Relaxed surfaces of BaCa3N2F2 (P2/c)

Miller indices refer to the conventional cell with roughly a = 6.2 Å, b = 7.9 Å, c = 6.2 Å, beta = 105.5°. A slab's termination, or an adsorbate's site, needn't be the most stable one. Unless it was free, the lattice is the bulk crystal's, which may come from another functional.

A (010) slab (4 Ba, 12 Ca, 8 F and 8 N atoms), relaxed in r2SCAN:
32
Lattice="6.1716 0 0 1.7959 5.9661 0 0 0 29.0788" pbc="T T F"
Ba 2.441 2.983 8.061
F 6.477 1.377 8.346
F 4.577 4.589 8.346
Ca 4.629 0 8.5
N 3.534 1.509 9.814
N 1.348 4.457 9.814
Ca 1.543 0 10.109
Ca 5.527 2.983 10.122
Ca 2.441 2.983 11.408
Ca 4.629 0 11.644
N 0.514 1.508 11.847
N 4.368 4.458 11.847
Ca 1.543 0 13.342
F 3.613 1.092 13.626
Ba 5.527 2.983 13.569
F 7.441 4.874 13.626
F 0.527 1.092 15.452
Ba 2.441 2.983 15.51
F 4.355 4.874 15.452
Ca 4.629 0 15.737
N 3.6 1.508 17.231
N 7.454 4.458 17.231
Ca 1.543 0 17.435
Ca 5.527 2.983 17.671
Ca 4.629 0 18.97
Ca 2.441 2.983 18.957
N 6.62 1.509 19.264
N 4.434 4.457 19.264
Ca 1.543 0 20.579
F 3.391 1.377 20.733
F 1.491 4.589 20.733
Ba 5.527 2.983 21.018

A (010) slab (6 Ba, 18 Ca, 12 F and 12 N atoms), relaxed in r2SCAN with the first 20 atoms held:
48
Lattice="6.1716 0 0 1.7959 5.9661 0 0 0 36.6019" pbc="T T F"
F 3.591 1.129 13.656
F 7.463 4.838 13.656
F 0.505 1.129 15.423
F 4.377 4.838 15.423
Ba 2.441 2.983 15.547
Ca 4.629 0 15.784
N 3.617 1.51 17.289
N 7.437 4.456 17.289
Ca 1.543 0 17.577
Ca 5.527 2.983 17.742
Ca 2.441 2.983 18.86
Ca 4.629 0 19.025
N 0.531 1.51 19.313
N 4.351 4.456 19.313
Ca 1.543 0 20.818
Ba 5.527 2.983 21.055
F 3.591 1.129 21.179
F 7.463 4.838 21.179
F 0.505 1.129 22.946
F 4.377 4.838 22.946
Ba 2.441 2.983 8.069
F 6.477 1.376 8.348
F 4.577 4.59 8.348
Ca 4.629 0 8.508
N 3.535 1.511 9.824
N 1.347 4.456 9.824
Ca 1.543 0 10.116
Ca 5.527 2.983 10.126
Ca 2.441 2.983 11.417
Ca 4.629 0 11.65
N 0.511 1.499 11.849
N 4.371 4.467 11.849
Ca 1.543 0 13.35
Ba 5.527 2.983 13.568
Ba 2.441 2.983 23.033
Ca 4.629 0 23.252
N 3.597 1.499 24.753
N 7.457 4.467 24.753
Ca 1.543 0 24.952
Ca 5.527 2.983 25.185
Ca 4.629 0 26.486
Ca 2.441 2.983 26.476
N 6.62 1.511 26.778
N 4.433 4.456 26.778
Ca 1.543 0 28.094
F 3.391 1.376 28.254
F 1.491 4.59 28.254
Ba 5.527 2.983 28.532
